Relaxed surfaces of InGaTe2 (P2/m)

Miller indices refer to the conventional cell with roughly a = 9.2 Å, b = 4.2 Å, c = 7.1 Å, beta = 95.0°. A slab's termination, or an adsorbate's site, needn't be the most stable one. Unless it was free, the lattice is the bulk crystal's, which may come from another functional.

A (001) slab (4 Ga, 4 In and 8 Te atoms), relaxed in r2SCAN+rVV10:
16
Lattice="4.1884 0 0 0 8.9334 0 0 0 25.9523" pbc="T T F"
Te 0 7.824 7.198
Te 2.094 3.941 7.305
Ga 0 5.369 8.158
In 2.094 8.569 8.987
In 2.094 2.318 9.7
Ga 0 5.503 10.546
Te 2.094 6.947 11.381
Te 0 3.048 11.503
Te 0 8.71 14.449
Te 2.094 4.811 14.571
Ga 0 6.255 15.407
In 2.094 0.506 16.252
In 2.094 3.189 16.966
Ga 0 6.388 17.794
Te 2.094 7.817 18.648
Te 0 3.934 18.755
